Relaxed surfaces of SrLaY3Ge3O13 (P63)

Miller indices refer to the conventional cell with roughly a = 9.6 Å, c = 7.1 Å. A slab's termination, or an adsorbate's site, needn't be the most stable one. Unless it was free, the lattice is the bulk crystal's, which may come from another functional.

A (0001) slab (12 Ge, 4 La, 52 O, 4 Sr and 12 Y atoms), relaxed in r2SCAN with the first 34 atoms held:
84
Lattice="9.5924 0 0 -4.7962 8.3072 0 0 0 29.8944" pbc="T T F"
O 0 0 13.124
O 4.393 0.928 13.129
O 6.592 3.341 13.129
O 3.403 4.039 13.129
Ge 5.974 0.171 13.177
Y -1.084 1.937 13.164
Ge 1.958 3.048 13.177
O 0.459 3.923 13.196
Ge 6.457 5.088 13.177
O -1.629 5.948 13.196
Y 3.661 6.4 13.164
O 1.17 6.744 13.196
Y -2.577 8.278 13.164
O 6.914 0.783 14.526
O 2.017 1.928 14.526
O 5.457 5.597 14.526
Sr 4.796 2.769 14.938
La 0 5.538 14.957
O -0.673 2.78 15.36
O 2.725 6.335 15.36
O -2.052 7.5 15.36
O 0 0 16.692
Y 7.373 0.029 16.732
Y 1.135 1.907 16.732
Ge -1.661 3.219 16.745
O 1.393 4.268 16.698
O -1.796 4.966 16.698
Ge 2.839 5.259 16.745
Y 5.881 6.37 16.732
O 0.403 7.38 16.698
Ge -1.178 8.136 16.745
O 3.627 1.564 16.764
O 6.425 2.359 16.764
O 4.337 4.385 16.764
La 0 5.538 8.057
O -0.448 3.132 8.217
O 2.307 6.353 8.217
O -1.859 7.129 8.217
O 3.404 1.559 9.415
O 6.541 2.168 9.415
O 4.444 4.58 9.415
O 0 0 9.454
Ge -1.642 3.173 9.523
Ge 2.869 5.298 9.523
Ge -1.227 8.143 9.523
O 1.465 4.257 9.699
O -1.842 4.909 9.699
O 0.376 7.448 9.699
Y 1.105 1.927 9.77
Y -3.68 6.387 9.77
Y 2.575 8.301 9.77
O -0.701 2.608 10.921
O 2.888 6.396 10.921
O -2.187 7.611 10.921
La 4.796 2.769 11.181
Sr 0 5.538 11.451
O 6.828 0.819 11.776
O 2.091 1.985 11.776
O 5.469 5.504 11.776
O -0.647 2.674 18.05
O 2.804 6.41 18.05
O -2.157 7.53 18.05
La 4.796 2.769 18.535
O 6.895 0.747 18.898
O 1.996 1.963 18.898
O 5.498 5.598 18.898
Sr 0 5.538 18.968
O 4.442 0.823 20.11
O 6.658 3.436 20.11
O 3.288 4.048 20.11
Y 2.224 0.038 20.158
Y 8.447 1.907 20.158
Y 3.717 6.362 20.158
O 0 0 20.321
Ge 6.054 0.167 20.379
Ge 1.914 2.981 20.379
Ge 6.421 5.16 20.379
O 0.314 3.616 20.538
O -1.821 6.227 20.538
O 1.507 6.771 20.538
O 6.773 1.165 21.624
O 2.419 1.859 21.624
O 5.197 5.283 21.624
Sr 4.796 2.769 21.975

A (21-30) slab (24 Ge, 8 La, 104 O, 8 Sr and 24 Y atoms), relaxed in r2SCAN with the first 66 atoms held:
168
Lattice="7.1368 0 0 0 25.379 0 0 0 29.032" pbc="T T F"
Y 5.363 21.479 12.13
Ge 5.375 11.655 12.277
Y 5.363 14.893 12.331
La 0.019 3.626 12.423
Sr 3.568 3.626 12.423
O 1.76 5.51 12.375
O 3.156 0.724 12.538
O 0.422 0.79 12.562
Ge 1.807 20.203 12.723
Y 5.363 25.263 12.807
O 3.99 16.831 12.855
O 6.725 16.776 12.9
O 0.422 21.238 13.037
O 3.156 21.292 12.992
Y 1.794 12.805 13.085
Ge 5.375 17.865 13.17
O 3.99 11.899 13.33
O 6.725 11.966 13.355
O 5.328 7.179 13.517
Sr -0.001 9.064 13.469
La 3.587 9.064 13.469
Ge 1.807 1.035 13.616
Y 1.794 23.176 13.561
Y 1.794 16.59 13.762
O 1.76 18.957 13.954
O 1.76 2.725 14.079
O 5.394 3.721 14.1
Ge 1.807 5.954 14.07
O 1.826 10.564 14.226
O 3.99 23.841 14.223
O 6.725 23.829 14.154
O 1.826 7.659 14.39
O 1.754 14.502 14.516
O 5.322 14.502 14.516
O 5.394 21.345 14.642
O 0.422 5.164 14.809
O 5.394 18.441 14.806
O 3.156 5.176 14.878
O 1.826 25.284 14.932
O 5.328 0.901 14.953
Ge 5.375 23.051 14.962
O 5.328 10.047 15.078
Y 5.363 12.415 15.27
Ge 5.375 2.591 15.416
Y 5.363 5.829 15.471
O 1.76 21.825 15.515
La 0.019 19.941 15.563
Sr 3.568 19.941 15.563
O 3.156 17.039 15.677
O 0.422 17.105 15.702
Ge 1.807 11.139 15.862
Y 5.363 16.199 15.947
O 6.725 7.713 16.04
O 3.99 7.767 15.995
O 3.156 12.228 16.132
Y 1.794 3.741 16.225
O 0.422 12.174 16.177
Ge 5.375 8.802 16.309
O 3.99 2.835 16.47
O 6.725 2.902 16.494
Sr -0.001 0 16.609
La 3.587 0 16.609
Y 1.794 14.112 16.701
O 5.328 23.495 16.657
Ge 1.807 17.35 16.755
Y 1.794 7.526 16.902
O 5.505 22.378 7.888
O 6.88 16.685 8.265
O 3.859 16.516 8.435
O 5.489 14.059 8.46
O 1.791 2.203 8.651
O 5.33 7.087 8.678
Ge 5.459 15.84 8.659
O 5.351 2.86 8.796
O 5.122 19.349 8.905
Ge 5.324 21.041 8.968
Y 5.341 5.014 9.151
O 1.725 14.283 9.26
O 3.345 10.101 9.369
O 0.246 10.172 9.397
La 0.017 12.803 9.433
Sr 3.587 12.823 9.353
Ge 1.786 3.679 9.494
Y 5.298 23.895 9.497
O 3.992 0.307 9.715
O 6.691 0.274 9.702
O 0.474 4.895 9.715
O 3.074 4.919 9.667
Y 5.345 8.873 9.709
Ge 5.361 1.502 9.829
O 3.969 21.73 9.995
Sr 7.085 18.107 10.149
O 6.704 21.386 10.119
La 3.691 17.859 10.213
Ge 1.816 10.165 10.28
Y 1.766 21.864 10.264
Y 1.774 0.644 10.484
O 5.411 16.18 10.492
Y 1.789 6.714 10.588
O 1.798 11.807 10.934
O 5.368 12.729 10.93
Ge 1.776 14.998 10.859
O 1.869 19.71 11.033
O 1.747 2.834 11.115
O 6.796 7.502 11.15
O 1.769 16.708 11.133
O 3.928 7.507 11.203
O 1.744 23.626 11.317
O 5.407 2.062 11.515
O 5.377 5.039 11.463
O 1.826 8.972 11.57
O 5.385 23.541 11.577
O 0.406 14.193 11.654
O 3.139 14.265 11.718
Ge 5.377 6.736 11.831
O 5.327 9.941 11.874
O 5.341 19.133 11.938
O 1.773 9.871 17.094
O 1.759 19.063 17.158
Ge 1.809 22.268 17.201
O 6.707 14.74 17.314
O 3.974 14.811 17.378
O 1.839 1.563 17.517
O 1.816 5.464 17.455
O 5.395 20.033 17.462
O 1.808 23.965 17.569
O 5.313 5.379 17.715
O 0.36 21.498 17.829
O 5.316 0.792 17.917
O 5.337 12.296 17.899
O 3.228 21.503 17.882
O 5.438 9.294 17.999
O 1.8 16.275 18.102
O 5.366 17.197 18.098
Ge 5.345 14.007 18.173
Y 5.358 22.291 18.444
Y 5.343 2.982 18.548
O 1.843 12.824 18.54
Y 5.335 7.141 18.768
La 0.123 11.146 18.819
Ge 5.385 18.84 18.752
O 3.135 7.619 18.913
Sr 3.517 10.898 18.883
O 0.401 7.275 19.037
Ge 1.793 2.124 19.203
O 0.423 3.318 19.317
O 3.123 3.352 19.33
Y 1.777 20.132 19.323
O 4.043 24.11 19.317
O 6.643 24.086 19.365
Y 1.729 5.11 19.535
Ge 5.354 25.326 19.538
La 3.585 16.202 19.599
O 3.814 18.833 19.635
Sr 0.019 16.182 19.679
O 6.913 18.903 19.663
O 5.293 14.721 19.772
Y 1.773 23.991 19.881
Ge 1.756 7.963 20.064
O 1.554 9.655 20.127
O 1.783 0.765 20.236
O 5.359 1.423 20.381
Ge 1.891 13.164 20.373
O 1.762 21.918 20.354
O 0.29 12.489 20.597
O 1.921 14.946 20.572
O 3.312 12.32 20.767
O 1.937 6.627 21.144

A (0001) slab (12 Ge, 4 La, 52 O, 4 Sr and 12 Y atoms), relaxed in r2SCAN with the first 34 atoms held:
84
Lattice="9.5924 0 0 -4.7962 8.3072 0 0 0 29.5021" pbc="T T F"
O 0 0 13.143
O 4.393 0.928 13.149
O 6.592 3.341 13.149
O 3.403 4.039 13.149
Ge 5.974 0.171 13.196
Y -1.084 1.937 13.183
Ge 1.958 3.048 13.196
O 0.459 3.923 13.215
Ge 6.457 5.088 13.196
O -1.629 5.948 13.215
Y 3.661 6.4 13.183
O 1.17 6.744 13.215
Y -2.577 8.278 13.183
O 6.914 0.783 14.545
O 2.017 1.928 14.545
O 5.457 5.597 14.545
Sr 4.796 2.769 14.957
La 0 5.538 14.976
O -0.673 2.78 15.379
O 2.725 6.335 15.379
O -2.052 7.5 15.379
O 0 0 16.711
O 1.393 4.268 16.717
O -1.796 4.966 16.717
O 0.403 7.38 16.717
Y 7.373 0.029 16.752
O 3.627 1.564 16.783
Y 1.135 1.907 16.752
O 6.425 2.359 16.783
Ge -1.661 3.219 16.764
O 4.337 4.385 16.783
Ge 2.839 5.259 16.764
Y 5.881 6.37 16.752
Ge -1.178 8.136 16.764
Sr 4.796 2.769 7.62
La 0 5.538 8.004
O -0.434 3.13 8.208
O 2.303 6.366 8.208
O -1.869 7.119 8.208
O 3.456 1.574 9.262
O 6.501 2.206 9.262
O 4.431 4.527 9.262
O 0 0 9.442
Ge -1.642 3.191 9.49
Ge 2.854 5.289 9.49
Ge -1.211 8.134 9.49
O 1.458 4.252 9.703
O -1.843 4.919 9.703
O 0.385 7.444 9.703
Y 1.094 1.912 9.785
Y -3.687 6.404 9.785
Y 2.593 8.299 9.785
O -0.761 2.534 10.879
O 2.982 6.381 10.879
O -2.221 7.699 10.879
La 4.796 2.769 11.454
Sr 0 5.538 11.477
O 6.75 0.853 11.743
O 2.16 2.036 11.743
O 5.479 5.419 11.743
O -0.615 2.655 18.02
O 2.804 6.447 18.02
O -2.189 7.512 18.02
La 4.796 2.769 18.729
O 6.879 0.757 18.864
O 2.012 1.971 18.864
O 5.497 5.579 18.864
Sr 0 5.538 19.01
O 4.425 0.707 20.001
O 6.768 3.479 20.001
O 3.196 4.121 20.001
O 0 0 20.133
Y 2.242 0.002 20.168
Y 8.47 1.941 20.168
Y 3.677 6.365 20.168
Ge 6.047 0.158 20.364
Ge 1.909 2.991 20.364
Ge 6.432 5.158 20.364
O 0.314 3.647 20.496
O -1.795 6.212 20.496
O 1.481 6.756 20.496
O 7.019 0.979 21.549
O 2.135 1.739 21.549
O 5.235 5.589 21.549

A (10-12) slab (24 Ge, 8 La, 104 O, 8 Sr and 24 Y atoms), relaxed in r2SCAN with the first 78 atoms held:
168
Lattice="9.5924 0 0 0 18.0824 0 0 0 30.1559" pbc="T T F"
O 1.796 17.03 12.107
Ge 7.931 7.896 12.198
O 2.779 11.332 12.191
Ge 6.754 16.78 12.266
O 0.661 1.572 12.5
O 2.744 3.65 12.515
O 6.425 7.113 12.555
Y 1.135 6.686 12.704
Y 3.712 15.754 12.693
La 4.796 1.688 12.919
O 3.627 6.383 12.869
Sr 0 10.722 12.901
O 7.521 2.579 12.975
O 9.189 14.813 13.059
O 5.469 10.878 13.293
O 0 4.917 13.42
Y 7.373 4.96 13.446
O 4.796 13.959 13.42
Ge 1.178 14.137 13.401
Ge 3.619 4.781 13.536
Y 7.016 13.948 13.469
O 8.931 7.961 13.639
O 5.199 4.067 13.791
O 6.813 16.283 13.948
La 4.796 8.185 14.012
Sr 0 17.219 13.994
O 1.17 12.55 14.104
Y 1.084 3.154 14.222
Y 3.661 12.222 14.21
O 7.964 11.82 14.417
O 2.118 15.231 14.4
O 4.123 17.396 14.377
O 3 1.85 14.744
Ge 7.635 2.138 14.672
O 2.071 7.612 14.696
Ge 6.457 11.021 14.739
O 6.189 1.209 15.019
O 9.133 1.342 15.035
O 2.678 4.752 15.018
O 3.403 10.039 15.11
O 6.848 6.542 15.156
O 0.459 9.958 15.217
O 6.592 9.398 15.386
Ge 3.135 0.264 15.477
O 7.575 3.7 15.47
Ge 1.958 9.147 15.544
O 5.457 12.022 15.779
O 7.54 14.099 15.793
O 1.629 17.563 15.834
Y 8.508 8.121 15.971
Y 5.931 17.135 15.983
O 8.423 16.832 16.148
Sr 4.796 3.089 16.18
La 0 12.138 16.197
O 4.393 7.18 16.338
O 2.725 13.029 16.253
O 0.673 3.245 16.572
O 0 6.326 16.699
Y 2.22 6.315 16.747
Ge 5.974 6.504 16.68
Y 2.577 15.41 16.724
O 4.796 15.367 16.699
Ge 8.415 15.23 16.815
O 4.135 0.329 16.918
O 0.403 14.517 17.07
O 2.017 8.651 17.227
La 0 0.552 17.29
Sr 4.796 9.586 17.273
O 5.966 4.918 17.382
Y 8.457 4.589 17.489
Y 5.881 13.603 17.5
O 3.167 4.187 17.696
O 6.914 7.598 17.678
O 8.92 9.763 17.656
Ge 1.661 3.389 18.018
O 7.796 12.3 18.023
Ge 2.839 12.587 17.951
O 6.868 18.062 17.975
O 4.966 15.539 8.272
O 1.347 4.837 8.504
O 7.14 4.155 8.648
O 3.387 7.206 8.666
O 0.388 7.381 8.696
Ge 1.897 6.459 8.936
O 2.038 14.337 8.938
Ge 3.397 15.461 9.05
O 7.792 11.131 9.332
O 2.611 16.984 9.279
Sr 4.659 0.212 9.504
O 8.371 14.108 9.496
Y 8.832 5.183 9.582
La 0.134 9.455 9.585
O 2.377 10.386 9.656
Y 5.997 14.17 9.767
O 4.402 4.112 9.919
Ge 6.103 3.717 9.972
O 4.868 12.318 10.012
O 0.404 0.273 10.105
Ge 8.493 12.506 10.19
Y 2.223 3.71 10.304
Y 2.679 12.672 10.343
La 0.503 15.849 10.34
O 6.208 1.982 10.448
O 0.046 3.41 10.424
Sr 4.655 6.576 10.578
O 4.091 14.943 10.631
O 1.986 5.943 10.733
O 0.458 11.941 10.685
O 3.074 1.41 10.934
Y 6.026 10.816 11.023
Y 8.464 1.749 11.083
O 6.874 4.744 11.207
O 8.901 6.879 11.162
Ge 2.841 9.812 11.252
Ge 1.594 0.555 11.368
O 4.417 9.061 11.443
O 7.856 9.469 11.445
O 6.75 15.226 11.504
O 7.37 12.532 11.61
O 1.423 8.872 11.725
O 1.979 14.252 11.849
O 5.222 17.586 11.842
O 8.155 17.68 11.854
O 1.406 11.683 18.301
O 4.317 11.721 18.328
O 7.481 15.152 18.303
O 8.18 2.398 18.399
O 2.193 16.873 18.488
O 1.756 1.78 18.696
O 2.851 14.14 18.704
Ge 8.043 10.757 18.839
O 5.204 2.251 18.868
Ge 6.788 1.477 18.971
O 0.687 4.459 19.007
O 2.877 6.525 18.99
Y 3.642 0.446 19.144
Y 1.124 9.516 19.129
O 6.553 9.935 19.368
O 7.502 5.339 19.478
O 9.253 17.426 19.504
La 4.956 4.751 19.556
O 9.59 7.806 19.73
O 5.393 13.633 19.82
Sr 9.367 13.635 19.802
Y 7.398 7.627 19.89
Y 7.072 16.742 19.906
O 4.87 16.894 19.922
O 3.306 9.31 19.992
Ge 1.242 16.895 20.02
O 9.179 10.949 20.133
O 5.209 7.156 20.298
Ge 3.489 7.551 20.306
O 7.206 0.857 20.548
Y 3.698 15.196 20.477
La 4.98 11.19 20.559
Sr 9.55 1.822 20.728
Y 0.729 6.028 20.677
O 2.07 0.118 20.835
O 1.405 15.334 20.763
O 7.605 14.893 21.146
Ge 7.661 4.881 21.281
O 9.17 4.046 21.534
O 6.088 4.211 21.472
Ge 6.215 13.895 21.459
O 2.49 6.939 21.587
O 8.162 6.527 21.685
O 6.458 12.207 21.843
O 4.82 14.601 22.213

A (10-11) slab (12 Ge, 4 La, 52 O, 4 Sr and 12 Y atoms), relaxed in r2SCAN with the first 38 atoms held:
84
Lattice="9.5924 0 0 4.7962 10.9519 0 0 0 27.6698" pbc="T T F"
Ge 7.635 1.191 11.752
O 4.393 6.501 11.832
O 3 0.938 11.907
O 7.575 2.92 12.046
Sr 4.796 9.076 12.004
O 11.609 8.17 12.24
O 9.133 0.54 12.336
O 8.92 9.36 12.317
O 6.189 0.408 12.362
O 9.592 5.794 12.432
Ge 5.974 5.958 12.361
Y 11.812 5.798 12.482
Sr 4.796 2.55 12.906
O 6.914 7.301 12.986
Ge 7.931 10.595 13.081
O 10.265 2.817 13.233
O 5.966 4.655 13.506
Y 8.457 4.373 13.706
O 6.425 9.955 13.656
Y 10.728 9.592 13.927
O 3.167 4.051 14.024
O 13.219 9.352 14.175
O 4.135 0.137 14.436
Ge 1.661 3.386 14.57
La 9.592 0.462 14.725
O 12.336 6.638 14.655
O 9.592 8.119 15.139
O 8.199 2.56 15.218
Y 7.373 8.167 15.15
O 5.255 2.515 15.344
O 10.253 4.651 15.262
Ge 3.619 8.023 15.291
O 7.521 5.754 15.414
O 6.868 0.121 15.55
La 4.796 4.888 15.627
O 1.796 2.03 15.673
O 5.199 7.419 15.748
Ge 6.754 1.839 15.9
O 5.221 9.352 7.952
O 8.107 10.163 8.527
O 4.445 4.735 8.777
Y 8.865 0.155 8.95
Ge 6.588 9.592 9.033
O 2.888 2.064 9.308
La 4.525 6.933 9.269
O 9.169 2.388 9.584
Ge 3.732 3.506 9.8
O 12.887 9.191 9.904
O 7.096 0.957 10.003
Y 7.25 3.469 9.997
O 11.951 6.621 10.032
O 9.914 8.663 9.953
La 4.591 0.217 10.115
O 6.594 8.155 10.091
O 5.812 10.836 10.123
O 5.222 2.759 10.45
Ge 11.498 8.255 10.491
O 6.941 5.504 10.897
Y 1.268 2.079 11.013
O 2.703 3.95 11.182
Y 8.494 7.402 11.346
O 6.704 10.037 16.344
Y 10.709 6.563 16.355
Y 3.486 0.899 16.741
O 12.152 8.484 16.659
O 9.181 0.387 17.019
Ge 7.676 5.809 17.178
O 3.056 5.735 17.439
O 3.796 3.114 17.499
O 7.274 7.47 17.497
O 7.269 2.075 17.616
Sr 9.748 2.885 17.601
O 6.291 4.791 17.667
O 9.28 5.431 17.672
Y 12.047 10.496 17.672
Ge 5.747 10.456 17.811
O 5.257 0.576 18.035
O 1.974 0.769 18.397
Sr 5.043 7.037 18.514
Ge 3.014 4.373 18.63
Y 5.536 2.86 18.703
O 4.689 9.403 18.717
O 11.118 3.886 19.218
O 4.418 4.571 19.675
